Relaxed surfaces of YRhMoO6 (Pna21)

Miller indices refer to the conventional cell with roughly a = 11.1 Å, b = 5.2 Å, c = 7.3 Å. A slab's termination, or an adsorbate's site, needn't be the most stable one. Unless it was free, the lattice is the bulk crystal's, which may come from another functional.

A (310) slab with H2O added as an adsorbate (H2Mo12O73Rh12Y12), relaxed in r2SCAN with the first 34 atoms held:
111
Lattice="7.3581 0 0 0 19.0252 0 0 0 24.2788" pbc="T T F"
O 6.519 1.34 6.445
O 0.729 9.481 6.505
O 0.295 4.18 6.884
O 3.555 4.233 6.991
O 5.475 16.087 7.018
O 3.233 17.569 7.046
O 0.296 17.775 7.244
O 2.053 6.432 7.335
Y 5.653 3.265 7.366
O 3.876 14.005 7.351
O 1.715 1.048 7.602
O 7.161 13.859 7.553
Rh 7.353 15.82 7.579
Mo 7.259 0.375 7.749
O 5.559 5.489 7.746
Rh 0.098 5.983 7.673
Mo 3.806 15.953 7.654
O 5.663 10.114 7.801
Y 5.545 12.433 7.842
Mo 3.658 5.908 7.936
O 1.912 15.444 7.876
Rh 3.577 0.307 7.987
Mo 0.198 9.474 8.114
Y 1.808 3.226 8.218
Y 1.859 13.271 8.29
O 5.49 18.847 8.332
Rh 3.793 9.592 8.427
O 4.189 7.606 8.499
O 0.403 11.45 8.474
O 6.953 7.795 8.567
O 3.446 11.573 8.555
O 3.985 2.166 8.794
O 7.036 2.331 8.802
O 1.899 9.16 8.932
O 3.212 5.078 9.447
O 0.514 5.231 9.383
O 4.177 16.213 9.382
O 6.877 16.176 9.444
O 0.294 19.007 9.784
O 3.375 18.953 9.898
O 5.522 12.193 10.036
O 3.22 13.57 10.211
O 4.044 9.856 10.336
O 0.53 13.66 10.349
O 1.928 2.284 10.374
O 7.104 9.736 10.385
Rh 0.041 11.699 10.429
Y 5.538 17.957 10.368
Y 5.553 8.095 10.547
Mo 3.729 11.869 10.618
Rh 0.007 1.751 10.653
Mo 3.744 1.873 10.747
O 5.484 1.157 10.927
O 5.647 5.8 10.867
O 1.955 11.309 10.91
O 1.805 15.957 10.866
Mo 0.042 15.251 11.027
Rh 3.673 15.334 11.13
Mo 0.065 5.239 11.16
Y 1.87 9.016 11.24
O 4.225 3.459 11.428
Rh 3.731 5.416 11.354
O 0.372 7.252 11.45
O 3.429 7.376 11.4
O 5.597 14.81 11.414
Y 1.783 18.159 11.416
O 6.918 3.541 11.571
O 1.856 4.915 11.746
O 7.067 17.166 11.873
O 3.993 17.119 11.966
O 3.192 0.91 12.306
O 6.87 12.034 12.332
O 0.51 0.861 12.4
O 4.166 11.882 12.397
O 5.581 7.95 12.851
O 3.369 14.79 13.02
O 0.319 14.858 12.963
O 7.137 5.535 13.224
O 3.262 9.318 13.215
O 4.091 5.66 13.308
O 0.517 9.498 13.299
Rh 0.122 7.515 13.36
Y 5.571 3.845 13.498
Y 5.453 13.801 13.557
O 1.898 17.148 13.562
Mo 3.88 7.644 13.663
Mo 7.31 11.192 13.843
O 5.636 1.677 13.907
Y 1.879 4.672 13.941
Rh -0.001 16.649 13.861
Mo 3.735 16.77 13.894
O 1.986 6.988 13.984
Mo 0.159 1.13 14.136
Rh 3.727 11.156 14.109
O 1.839 11.68 14.055
Rh 3.719 1.311 14.165
O 5.442 16.007 14.154
O 3.512 3.255 14.256
O 4.106 18.401 14.344
O 0.236 3.103 14.437
O 5.685 10.665 14.397
Y 1.872 13.929 14.509
O 1.849 1.004 14.73
O 6.987 18.542 14.714
O 7.161 12.82 14.823
O 3.92 12.94 14.92
O 4.406 7.633 15.273
O 3.107 15.794 15.495
O 0.552 15.71 15.592
H 2.272 16.165 15.851
H 7.137 15.631 16.16

A (310) slab with H2O added as an adsorbate (H2Mo12O73Rh12Y12), relaxed in r2SCAN with the first 34 atoms held:
111
Lattice="7.3581 0 0 0 19.0252 0 0 0 24.2788" pbc="T T F"
O 6.519 1.34 6.445
O 0.729 9.481 6.505
O 0.295 4.18 6.884
O 3.555 4.233 6.991
O 5.475 16.087 7.018
O 3.233 17.569 7.046
O 0.296 17.775 7.244
O 2.053 6.432 7.335
Y 5.653 3.265 7.366
O 3.876 14.005 7.351
O 1.715 1.048 7.602
O 7.161 13.859 7.553
Rh 7.353 15.82 7.579
Mo 7.259 0.375 7.749
O 5.559 5.489 7.746
Rh 0.098 5.983 7.673
Mo 3.806 15.953 7.654
O 5.663 10.114 7.801
Y 5.545 12.433 7.842
Mo 3.658 5.908 7.936
O 1.912 15.444 7.876
Rh 3.577 0.307 7.987
Mo 0.198 9.474 8.114
Y 1.808 3.226 8.218
Y 1.859 13.271 8.29
O 5.49 18.847 8.332
Rh 3.793 9.592 8.427
O 4.189 7.606 8.499
O 0.403 11.45 8.474
O 6.953 7.795 8.567
O 3.446 11.573 8.555
O 3.985 2.166 8.794
O 7.036 2.331 8.802
O 1.899 9.16 8.932
O 3.208 5.077 9.446
O 0.511 5.228 9.382
O 4.178 16.222 9.38
O 6.878 16.168 9.451
O 0.282 19.008 9.781
O 3.382 18.959 9.895
O 5.531 12.19 10.035
O 3.234 13.566 10.209
O 4.048 9.855 10.334
O 1.925 2.281 10.371
O 7.106 9.733 10.384
Rh 0.049 11.696 10.431
O 0.538 13.651 10.367
Y 5.513 17.953 10.385
Y 5.554 8.094 10.543
Rh 0.003 1.75 10.649
Mo 3.739 11.871 10.62
Mo 3.741 1.871 10.752
O 5.482 1.158 10.93
O 5.643 5.797 10.863
O 1.965 11.308 10.917
O 1.811 15.941 10.855
Mo 0.056 15.253 11.03
Rh 3.686 15.348 11.132
Mo 0.058 5.234 11.158
Y 1.872 9.013 11.236
Rh 3.726 5.415 11.349
O 4.225 3.461 11.423
O 0.37 7.247 11.449
O 3.429 7.374 11.399
O 5.608 14.808 11.423
Y 1.805 18.159 11.4
O 6.916 3.537 11.572
O 1.852 4.915 11.744
O 7.054 17.154 11.869
O 3.964 17.119 11.996
O 3.19 0.92 12.314
O 6.887 12.027 12.338
O 0.495 0.87 12.401
O 4.194 11.879 12.397
O 5.581 7.941 12.85
O 3.372 14.773 12.989
O 0.323 14.915 13.002
O 7.127 5.527 13.226
O 3.278 9.309 13.21
O 4.083 5.652 13.306
O 0.519 9.491 13.28
Rh 0.118 7.508 13.357
Y 5.538 3.834 13.484
O 1.834 17.262 13.455
Y 5.504 13.861 13.564
Mo 3.881 7.632 13.663
Mo 7.34 11.187 13.843
Rh 7.303 16.754 13.831
O 5.597 1.665 13.894
Y 1.872 4.676 13.933
O 1.985 6.988 13.983
O 1.886 11.614 14.027
Mo 3.629 16.724 14.007
Mo 0.132 1.157 14.124
Rh 3.782 11.12 14.104
Rh 3.681 1.288 14.189
O 3.484 3.245 14.236
O 5.401 16.05 14.165
O 0.201 3.095 14.434
O 5.735 10.658 14.438
Y 1.974 13.831 14.412
O 4.006 18.36 14.485
O 1.804 1.011 14.761
O 7.24 12.845 14.801
O 6.918 18.584 14.769
O 3.98 12.92 14.898
O 4.41 7.623 15.273
O 2.857 15.777 15.357
O 0.391 16.297 15.831
H 1.393 16.312 15.852
H 0.071 17.12 16.234

A (310) slab with H2O added as an adsorbate (H2Mo12O73Rh12Y12), relaxed in r2SCAN with the first 34 atoms held:
111
Lattice="7.3581 0 0 0 19.0252 0 0 0 24.2788" pbc="T T F"
O 6.519 1.34 6.445
O 0.729 9.481 6.505
O 0.295 4.18 6.884
O 3.555 4.233 6.991
O 5.475 16.087 7.018
O 3.233 17.569 7.046
O 0.296 17.775 7.244
O 2.053 6.432 7.335
Y 5.653 3.265 7.366
O 3.876 14.005 7.351
O 1.715 1.048 7.602
O 7.161 13.859 7.553
Rh 7.353 15.82 7.579
Mo 7.259 0.375 7.749
O 5.559 5.489 7.746
Rh 0.098 5.983 7.673
Mo 3.806 15.953 7.654
O 5.663 10.114 7.801
Y 5.545 12.433 7.842
Mo 3.658 5.908 7.936
O 1.912 15.444 7.876
Rh 3.577 0.307 7.987
Mo 0.198 9.474 8.114
Y 1.808 3.226 8.218
Y 1.859 13.271 8.29
O 5.49 18.847 8.332
Rh 3.793 9.592 8.427
O 4.189 7.606 8.499
O 0.403 11.45 8.474
O 6.953 7.795 8.567
O 3.446 11.573 8.555
O 3.985 2.166 8.794
O 7.036 2.331 8.802
O 1.899 9.16 8.932
O 0.508 5.233 9.383
O 4.175 16.23 9.379
O 3.211 5.081 9.452
O 6.877 16.178 9.461
O 0.281 19.003 9.786
O 3.388 18.962 9.894
O 5.528 12.188 10.024
O 3.235 13.575 10.206
O 4.045 9.856 10.338
O 1.927 2.28 10.371
O 7.101 9.729 10.383
Rh 0.046 11.69 10.43
O 0.545 13.638 10.36
Y 5.503 17.953 10.383
Y 5.55 8.1 10.538
Rh 0.004 1.749 10.649
Mo 3.741 11.883 10.636
Mo 3.744 1.877 10.754
O 5.483 1.159 10.931
O 5.64 5.805 10.867
O 1.964 11.312 10.915
O 1.804 15.948 10.85
Mo 0.065 15.227 11.023
Rh 3.684 15.358 11.13
Mo 0.057 5.239 11.159
Y 1.866 9.025 11.221
O 4.227 3.467 11.424
Rh 3.726 5.42 11.355
O 0.366 7.251 11.448
O 3.427 7.377 11.409
O 5.607 14.828 11.407
Y 1.825 18.17 11.399
O 6.914 3.54 11.566
O 1.85 4.916 11.745
O 7.069 17.172 11.888
O 3.963 17.13 11.998
O 3.195 0.932 12.318
O 6.883 12.024 12.338
O 0.497 0.877 12.401
O 4.173 11.912 12.39
O 5.576 7.944 12.871
O 3.366 14.776 12.98
O 0.308 14.935 12.987
O 7.125 5.53 13.226
O 3.271 9.304 13.17
O 4.084 5.676 13.32
O 0.52 9.491 13.276
Rh 0.12 7.513 13.356
Y 5.54 3.829 13.481
O 1.815 17.278 13.45
Mo 3.873 7.646 13.647
Y 5.489 13.863 13.555
Mo 0.006 11.198 13.842
Rh 7.26 16.79 13.791
O 5.594 1.661 13.903
Y 1.861 4.664 13.932
O 1.982 6.99 13.971
O 1.895 11.604 13.993
Mo 3.585 16.726 14.032
Mo 0.128 1.147 14.125
Rh 3.791 11.087 14.143
Rh 3.676 1.285 14.199
O 3.486 3.252 14.227
O 5.398 16.05 14.179
O 0.196 3.1 14.429
Y 1.996 13.825 14.407
O 5.77 10.657 14.474
O 3.978 18.355 14.535
O 6.917 18.559 14.735
O 1.799 1.02 14.762
O 7.254 12.87 14.791
O 3.993 12.913 14.919
O 4.333 7.763 15.304
O 2.845 15.758 15.336
H 3.852 9.341 15.953
O 3.485 10.258 16.019
H 4.1 10.765 16.567

A (310) slab with H2O added as an adsorbate (H2Mo12O73Rh12Y12), relaxed in r2SCAN with the first 34 atoms held:
111
Lattice="7.3581 0 0 0 19.0252 0 0 0 24.2788" pbc="T T F"
O 6.519 1.34 6.445
O 0.729 9.481 6.505
O 0.295 4.18 6.884
O 3.555 4.233 6.991
O 5.475 16.087 7.018
O 3.233 17.569 7.046
O 0.296 17.775 7.244
O 2.053 6.432 7.335
Y 5.653 3.265 7.366
O 3.876 14.005 7.351
O 1.715 1.048 7.602
O 7.161 13.859 7.553
Rh 7.353 15.82 7.579
Mo 7.259 0.375 7.749
O 5.559 5.489 7.746
Rh 0.098 5.983 7.673
Mo 3.806 15.953 7.654
O 5.663 10.114 7.801
Y 5.545 12.433 7.842
Mo 3.658 5.908 7.936
O 1.912 15.444 7.876
Rh 3.577 0.307 7.987
Mo 0.198 9.474 8.114
Y 1.808 3.226 8.218
Y 1.859 13.271 8.29
O 5.49 18.847 8.332
Rh 3.793 9.592 8.427
O 4.189 7.606 8.499
O 0.403 11.45 8.474
O 6.953 7.795 8.567
O 3.446 11.573 8.555
O 3.985 2.166 8.794
O 7.036 2.331 8.802
O 1.899 9.16 8.932
O 3.209 5.082 9.448
O 0.52 5.216 9.377
O 4.176 16.227 9.378
O 6.875 16.178 9.459
O 0.278 19.008 9.788
O 3.389 18.959 9.892
O 5.528 12.19 10.034
O 3.231 13.563 10.212
O 4.048 9.853 10.334
O 1.928 2.278 10.373
O 7.105 9.73 10.389
Rh 0.044 11.688 10.429
O 0.544 13.639 10.357
Y 5.502 17.962 10.383
Y 5.565 8.088 10.554
Mo 3.734 11.865 10.619
Rh 0.004 1.759 10.652
Mo 3.744 1.879 10.754
O 1.804 15.948 10.848
O 5.483 1.163 10.933
O 5.643 5.804 10.864
O 1.96 11.3 10.919
Mo 0.065 15.231 11.019
Rh 3.682 15.356 11.128
Mo 0.073 5.267 11.155
Y 1.852 8.999 11.233
O 4.228 3.469 11.415
Rh 3.73 5.416 11.353
O 0.389 7.235 11.437
O 3.436 7.378 11.426
O 5.606 14.827 11.406
Y 1.821 18.18 11.394
O 6.922 3.557 11.57
O 1.858 4.902 11.755
O 7.067 17.171 11.884
O 3.96 17.126 11.994
O 3.197 0.927 12.315
O 6.882 12.025 12.331
O 0.497 0.882 12.402
O 4.194 11.879 12.395
O 5.564 7.941 12.862
O 3.359 14.774 12.976
O 0.304 14.94 12.984
O 7.123 5.525 13.235
O 3.264 9.315 13.202
O 4.088 5.656 13.308
O 0.5 9.499 13.322
Rh 0.085 7.505 13.4
O 1.812 17.285 13.446
Y 5.547 3.833 13.472
Mo 3.838 7.631 13.646
Y 5.487 13.89 13.557
Mo 7.335 11.206 13.844
Rh 7.256 16.802 13.791
O 5.595 1.66 13.898
Y 1.856 4.664 13.939
O 2.009 7.002 13.944
O 1.879 11.624 14.035
Mo 3.58 16.735 14.029
Mo 0.129 1.151 14.127
Rh 3.78 11.131 14.107
Rh 3.678 1.288 14.195
O 3.481 3.248 14.217
O 5.395 16.061 14.178
O 0.199 3.092 14.439
Y 1.971 13.851 14.407
O 5.737 10.669 14.472
O 3.979 18.357 14.536
O 6.915 18.56 14.74
O 1.801 1.014 14.757
O 7.233 12.88 14.79
O 3.974 12.927 14.899
O 4.419 7.639 15.277
O 2.84 15.767 15.333
O 6.992 7.571 15.439
H 5.992 7.671 15.495
H 0.014 8.358 15.844

A (310) slab with NH3 added as an adsorbate (H3Mo12NO72Rh12Y12), relaxed in r2SCAN with the first 34 atoms held:
112
Lattice="7.3581 0 0 0 19.0252 0 0 0 24.2788" pbc="T T F"
O 6.519 1.34 6.445
O 0.729 9.481 6.505
O 0.295 4.18 6.884
O 3.555 4.233 6.991
O 5.475 16.087 7.018
O 3.233 17.569 7.046
O 0.296 17.775 7.244
O 2.053 6.432 7.335
Y 5.653 3.265 7.366
O 3.876 14.005 7.351
O 1.715 1.048 7.602
O 7.161 13.859 7.553
Rh 7.353 15.82 7.579
Mo 7.259 0.375 7.749
O 5.559 5.489 7.746
Rh 0.098 5.983 7.673
Mo 3.806 15.953 7.654
O 5.663 10.114 7.801
Y 5.545 12.433 7.842
Mo 3.658 5.908 7.936
O 1.912 15.444 7.876
Rh 3.577 0.307 7.987
Mo 0.198 9.474 8.114
Y 1.808 3.226 8.218
Y 1.859 13.271 8.29
O 5.49 18.847 8.332
Rh 3.793 9.592 8.427
O 4.189 7.606 8.499
O 0.403 11.45 8.474
O 6.953 7.795 8.567
O 3.446 11.573 8.555
O 3.985 2.166 8.794
O 7.036 2.331 8.802
O 1.899 9.16 8.932
O 3.21 5.078 9.447
O 0.52 5.197 9.372
O 4.179 16.228 9.377
O 6.88 16.183 9.46
O 0.278 19.013 9.791
O 3.391 18.958 9.892
O 5.53 12.19 10.035
O 3.235 13.561 10.216
O 4.05 9.853 10.334
O 1.929 2.278 10.375
O 7.103 9.731 10.385
Rh 0.046 11.688 10.429
O 0.549 13.641 10.355
Y 5.506 17.966 10.383
Y 5.563 8.086 10.557
Mo 3.736 11.861 10.622
Rh 0.005 1.767 10.654
Mo 3.745 1.882 10.753
O 1.811 15.952 10.846
O 5.485 1.166 10.934
O 5.636 5.802 10.868
O 1.961 11.3 10.922
Mo 0.073 15.235 11.016
Mo 0.072 5.282 11.146
Rh 3.689 15.356 11.126
Y 1.857 8.988 11.23
Rh 3.726 5.419 11.349
O 4.227 3.47 11.416
O 0.389 7.217 11.415
O 3.431 7.378 11.411
O 5.613 14.828 11.403
Y 1.823 18.187 11.394
O 6.926 3.568 11.581
O 1.854 4.9 11.745
O 7.073 17.173 11.885
O 3.967 17.126 11.995
O 3.201 0.928 12.316
O 6.886 12.038 12.332
O 0.501 0.888 12.403
O 4.203 11.865 12.398
O 5.56 7.958 12.882
O 3.37 14.771 12.974
O 0.314 14.945 12.982
O 3.262 9.306 13.229
O 7.116 5.536 13.271
O 4.086 5.66 13.304
O 0.511 9.518 13.271
Rh 0.091 7.527 13.41
O 1.82 17.287 13.446
Y 5.554 3.837 13.464
Y 5.5 13.897 13.55
Mo 3.852 7.625 13.672
Mo 0.003 11.216 13.836
Rh 7.266 16.805 13.791
O 5.602 1.662 13.904
Y 1.86 4.659 13.917
O 1.992 6.978 13.977
Mo 3.59 16.74 14.024
Mo 0.134 1.155 14.13
Rh 3.804 11.123 14.118
O 1.898 11.623 14.058
Rh 3.685 1.292 14.196
O 3.493 3.25 14.223
O 5.404 16.064 14.176
Y 1.994 13.855 14.405
O 0.201 3.094 14.45
O 5.781 10.646 14.511
O 3.989 18.361 14.534
O 6.924 18.56 14.742
O 1.807 1.02 14.758
O 7.25 12.887 14.781
O 4 12.928 14.896
O 4.346 7.611 15.309
O 2.852 15.769 15.33
N 7.071 7.853 15.401
H 6.567 8.739 15.466
H 6.46 7.167 15.83
H 0.595 7.91 15.902

A (310) slab with NH3 added as an adsorbate (H3Mo12NO72Rh12Y12), relaxed in r2SCAN with the first 34 atoms held:
112
Lattice="7.3581 0 0 0 19.0252 0 0 0 24.2788" pbc="T T F"
O 6.519 1.34 6.445
O 0.729 9.481 6.505
O 0.295 4.18 6.884
O 3.555 4.233 6.991
O 5.475 16.087 7.018
O 3.233 17.569 7.046
O 0.296 17.775 7.244
O 2.053 6.432 7.335
Y 5.653 3.265 7.366
O 3.876 14.005 7.351
O 1.715 1.048 7.602
O 7.161 13.859 7.553
Rh 7.353 15.82 7.579
Mo 7.259 0.375 7.749
O 5.559 5.489 7.746
Rh 0.098 5.983 7.673
Mo 3.806 15.953 7.654
O 5.663 10.114 7.801
Y 5.545 12.433 7.842
Mo 3.658 5.908 7.936
O 1.912 15.444 7.876
Rh 3.577 0.307 7.987
Mo 0.198 9.474 8.114
Y 1.808 3.226 8.218
Y 1.859 13.271 8.29
O 5.49 18.847 8.332
Rh 3.793 9.592 8.427
O 4.189 7.606 8.499
O 0.403 11.45 8.474
O 6.953 7.795 8.567
O 3.446 11.573 8.555
O 3.985 2.166 8.794
O 7.036 2.331 8.802
O 1.899 9.16 8.932
O 3.206 5.077 9.445
O 0.508 5.229 9.382
O 4.181 16.231 9.377
O 6.881 16.172 9.448
O 0.285 19.009 9.781
O 3.378 18.959 9.898
O 5.532 12.189 10.037
O 3.238 13.566 10.206
O 4.047 9.854 10.334
O 1.925 2.282 10.371
O 7.106 9.734 10.384
Rh 0.05 11.698 10.432
O 0.54 13.655 10.37
Y 5.518 17.953 10.389
Y 5.552 8.094 10.542
Rh 0.004 1.751 10.648
Mo 3.74 11.871 10.617
Mo 3.738 1.865 10.754
O 5.482 1.16 10.929
O 5.638 5.798 10.86
O 1.966 11.309 10.918
O 1.817 15.941 10.855
Mo 0.058 15.264 11.029
Rh 3.691 15.352 11.122
Mo 0.053 5.234 11.157
Y 1.87 9.013 11.235
Rh 3.722 5.413 11.348
O 4.221 3.458 11.422
O 0.366 7.249 11.448
O 3.425 7.373 11.399
O 5.609 14.807 11.407
Y 1.803 18.151 11.414
O 6.913 3.538 11.57
O 1.848 4.915 11.741
O 7.064 17.147 11.861
O 3.963 17.115 12.007
O 3.191 0.914 12.318
O 6.894 12.024 12.345
O 0.501 0.873 12.397
O 4.197 11.877 12.397
O 5.576 7.941 12.85
O 3.373 14.759 12.964
O 0.314 14.904 13.004
O 7.121 5.53 13.223
O 3.272 9.305 13.21
O 4.076 5.65 13.306
O 0.51 9.492 13.286
Rh 0.112 7.509 13.356
Y 5.527 3.833 13.479
Y 5.498 13.847 13.527
O 1.826 17.244 13.486
Mo 3.876 7.629 13.662
O 5.585 1.672 13.902
Y 1.865 4.672 13.928
Mo 7.344 11.189 13.854
Rh 7.282 16.734 13.863
O 1.979 6.987 13.983
O 1.888 11.601 14.032
Mo 3.608 16.714 14.024
Mo 0.124 1.159 14.117
Rh 3.787 11.114 14.106
Rh 3.671 1.276 14.198
O 3.471 3.236 14.227
O 5.394 16.017 14.179
O 0.195 3.098 14.425
Y 1.99 13.822 14.365
O 5.738 10.663 14.451
O 3.999 18.34 14.536
O 6.881 18.591 14.725
O 1.79 0.999 14.772
O 7.246 12.861 14.813
O 3.99 12.914 14.893
O 4.405 7.621 15.273
O 2.897 15.72 15.353
N 0.225 16.337 15.869
H 1.227 16.266 16.072
H 7.078 15.535 16.233
H 7.204 17.179 16.297

A (310) slab with NH3 added as an adsorbate (H3Mo12NO72Rh12Y12), relaxed in r2SCAN with the first 34 atoms held:
112
Lattice="7.3581 0 0 0 19.0252 0 0 0 24.2788" pbc="T T F"
O 6.519 1.34 6.445
O 0.729 9.481 6.505
O 0.295 4.18 6.884
O 3.555 4.233 6.991
O 5.475 16.087 7.018
O 3.233 17.569 7.046
O 0.296 17.775 7.244
O 2.053 6.432 7.335
Y 5.653 3.265 7.366
O 3.876 14.005 7.351
O 1.715 1.048 7.602
O 7.161 13.859 7.553
Rh 7.353 15.82 7.579
Mo 7.259 0.375 7.749
O 5.559 5.489 7.746
Rh 0.098 5.983 7.673
Mo 3.806 15.953 7.654
O 5.663 10.114 7.801
Y 5.545 12.433 7.842
Mo 3.658 5.908 7.936
O 1.912 15.444 7.876
Rh 3.577 0.307 7.987
Mo 0.198 9.474 8.114
Y 1.808 3.226 8.218
Y 1.859 13.271 8.29
O 5.49 18.847 8.332
Rh 3.793 9.592 8.427
O 4.189 7.606 8.499
O 0.403 11.45 8.474
O 6.953 7.795 8.567
O 3.446 11.573 8.555
O 3.985 2.166 8.794
O 7.036 2.331 8.802
O 1.899 9.16 8.932
O 3.207 5.08 9.445
O 0.508 5.236 9.383
O 4.175 16.233 9.379
O 6.871 16.178 9.459
O 0.279 19.002 9.79
O 3.382 18.964 9.887
O 5.528 12.193 10.036
O 3.231 13.57 10.209
O 4.047 9.861 10.334
O 1.922 2.303 10.353
O 7.103 9.733 10.382
Rh 0.044 11.69 10.43
O 0.542 13.644 10.364
Y 5.495 17.974 10.381
Y 5.548 8.094 10.54
Mo 3.735 11.873 10.619
Rh 0.002 1.752 10.65
Mo 3.724 1.868 10.792
O 5.481 1.167 10.938
O 5.637 5.801 10.861
O 1.961 11.309 10.919
O 1.798 15.954 10.851
Mo 0.058 15.239 11.016
Rh 3.677 15.362 11.126
Mo 0.052 5.237 11.156
Y 1.869 9.014 11.235
Rh 3.721 5.425 11.344
O 0.362 7.254 11.449
O 3.425 7.388 11.404
O 5.6 14.831 11.408
Y 1.822 18.19 11.394
O 4.212 3.466 11.458
O 6.913 3.539 11.566
O 1.848 4.922 11.735
O 7.06 17.178 11.887
O 3.95 17.131 12.002
O 3.187 0.954 12.295
O 6.883 12.024 12.334
O 0.501 0.89 12.417
O 4.186 11.884 12.398
O 5.574 7.946 12.854
O 3.347 14.779 12.974
O 0.292 14.95 12.991
O 7.12 5.528 13.224
O 3.266 9.31 13.223
O 4.077 5.657 13.301
O 0.5 9.497 13.288
Rh 0.109 7.509 13.359
Y 5.519 3.83 13.468
O 1.797 17.289 13.453
Y 5.479 13.88 13.554
Mo 3.877 7.632 13.664
Mo 7.33 11.194 13.845
Rh 7.239 16.805 13.793
Y 1.877 4.673 13.914
O 5.589 1.661 13.962
O 1.976 6.984 13.988
O 1.871 11.613 14.043
Mo 3.56 16.721 14.027
Mo 0.123 1.159 14.135
Rh 3.771 11.127 14.109
O 5.379 16.057 14.185
Rh 3.674 1.283 14.345
O 3.5 3.276 14.322
O 0.204 3.099 14.425
Y 1.959 13.837 14.396
O 5.725 10.673 14.451
O 3.956 18.336 14.57
O 7.224 12.874 14.788
O 6.893 18.57 14.763
O 1.762 1.009 14.859
O 3.965 12.932 14.895
O 4.404 7.615 15.277
O 2.816 15.754 15.333
N 4.074 1.391 16.309
H 4.882 0.806 16.502
H 4.236 2.351 16.595
H 3.261 1.019 16.793

A (310) slab with NH3 added as an adsorbate (H3Mo12NO72Rh12Y12), relaxed in r2SCAN with the first 34 atoms held:
112
Lattice="7.3581 0 0 0 19.0252 0 0 0 24.2788" pbc="T T F"
O 6.519 1.34 6.445
O 0.729 9.481 6.505
O 0.295 4.18 6.884
O 3.555 4.233 6.991
O 5.475 16.087 7.018
O 3.233 17.569 7.046
O 0.296 17.775 7.244
O 2.053 6.432 7.335
Y 5.653 3.265 7.366
O 3.876 14.005 7.351
O 1.715 1.048 7.602
O 7.161 13.859 7.553
Rh 7.353 15.82 7.579
Mo 7.259 0.375 7.749
O 5.559 5.489 7.746
Rh 0.098 5.983 7.673
Mo 3.806 15.953 7.654
O 5.663 10.114 7.801
Y 5.545 12.433 7.842
Mo 3.658 5.908 7.936
O 1.912 15.444 7.876
Rh 3.577 0.307 7.987
Mo 0.198 9.474 8.114
Y 1.808 3.226 8.218
Y 1.859 13.271 8.29
O 5.49 18.847 8.332
Rh 3.793 9.592 8.427
O 4.189 7.606 8.499
O 0.403 11.45 8.474
O 6.953 7.795 8.567
O 3.446 11.573 8.555
O 3.985 2.166 8.794
O 7.036 2.331 8.802
O 1.899 9.16 8.932
O 3.208 5.08 9.449
O 0.51 5.232 9.383
O 4.175 16.232 9.379
O 6.876 16.178 9.46
O 0.28 19.004 9.787
O 3.388 18.962 9.894
O 5.531 12.185 10.022
O 3.234 13.575 10.208
O 4.045 9.857 10.339
O 1.926 2.279 10.372
O 7.107 9.729 10.386
Rh 0.049 11.69 10.431
O 0.544 13.638 10.361
Y 5.501 17.955 10.382
Y 5.551 8.103 10.538
Rh 0.003 1.75 10.649
Mo 3.745 11.885 10.645
Mo 3.743 1.876 10.754
O 1.801 15.949 10.848
O 5.482 1.159 10.934
O 5.641 5.806 10.866
O 1.967 11.312 10.93
Mo 0.061 15.228 11.02
Rh 3.681 15.36 11.128
Mo 0.056 5.239 11.157
Y 1.874 9.026 11.228
Rh 3.725 5.419 11.35
O 4.226 3.467 11.422
O 0.37 7.251 11.448
O 3.428 7.379 11.415
O 5.604 14.828 11.404
Y 1.822 18.172 11.397
O 6.912 3.541 11.564
O 1.851 4.916 11.743
O 7.066 17.172 11.887
O 3.96 17.131 11.999
O 3.193 0.933 12.319
O 6.898 12.022 12.34
O 0.496 0.876 12.401
O 4.18 11.917 12.387
O 5.584 7.946 12.869
O 3.359 14.777 12.975
O 0.303 14.936 12.985
O 7.127 5.529 13.224
O 3.271 9.294 13.217
O 4.081 5.665 13.308
O 0.518 9.493 13.285
Rh 0.128 7.507 13.358
O 1.81 17.28 13.449
Y 5.541 3.828 13.48
Y 5.478 13.86 13.552
Mo 3.892 7.632 13.661
Rh 7.255 16.79 13.791
O 5.594 1.661 13.913
Y 1.867 4.666 13.928
Mo 7.356 11.195 13.85
O 1.982 6.982 14.003
Mo 3.581 16.726 14.03
Mo 0.127 1.147 14.125
O 1.883 11.586 14.09
Rh 3.674 1.284 14.201
O 3.488 3.25 14.232
Rh 3.789 11.083 14.196
O 5.392 16.05 14.178
O 0.198 3.101 14.426
Y 1.988 13.83 14.394
O 5.772 10.656 14.498
O 3.973 18.353 14.537
O 6.916 18.558 14.736
O 1.796 1.021 14.768
O 7.239 12.879 14.789
O 3.981 12.933 14.928
O 4.386 7.641 15.305
O 2.835 15.758 15.332
H 3.859 9.338 16.046
N 3.506 10.304 16.044
H 2.529 10.303 16.319
H 4.045 10.871 16.693
